Relaxed surfaces of V5Se2 (I4/mmm)

Miller indices refer to the conventional cell with roughly a = 3.1 Å, c = 22.0 Å. A slab's termination, or an adsorbate's site, needn't be the most stable one. Unless it was free, the lattice is the bulk crystal's, which may come from another functional.

A (001) slab (2 Se and 5 V atoms), relaxed in r2SCAN+rVV10:
7
Lattice="3.1426 0 0 0 3.1426 0 0 0 22.6528" pbc="T T F"
Se 0 0 7.275
V 1.571 1.571 8.449
V 0 0 9.927
V 1.571 1.571 11.325
V 0 0 12.723
V 1.571 1.571 14.201
Se 0 0 15.376
